Relaxed surfaces of Fe2O3 (R-3c)

Miller indices refer to the conventional cell with roughly a = 5.0 Å, c = 13.7 Å. A slab's termination, or an adsorbate's site, needn't be the most stable one. Unless it was free, the lattice is the bulk crystal's, which may come from another functional.

A (01-12) slab with OH added as an adsorbate (Fe8HO13, net moment 1 μB), relaxed in r2SCAN with the first 10 atoms held:
22
Lattice="5.0081 0 0 0 5.4217 0 0 0 20.0653" pbc="T T F"
O 3.303 1.202 5.871
O 4.209 3.913 5.871
Fe 4.803 2.176 6.303
Fe 2.709 4.887 6.303
O 0.969 0.669 6.851
O 1.535 3.379 6.851
Fe 2.389 1.876 7.666
Fe 0.115 4.588 7.666
O 4.182 2.533 8.144
O 3.33 5.244 8.144
O 1.688 1.762 9.407
O 0.792 4.484 9.501
Fe 4.923 2.441 9.879
Fe 2.605 5.106 9.895
O 4.113 0.866 10.644
O 3.439 3.572 10.643
Fe 2.318 2.131 11.245
Fe 0.164 4.855 11.382
O 1.804 0.379 11.649
O 0.795 3.118 11.645
H 3.478 5.284 12.821
O 4.402 5.001 12.957
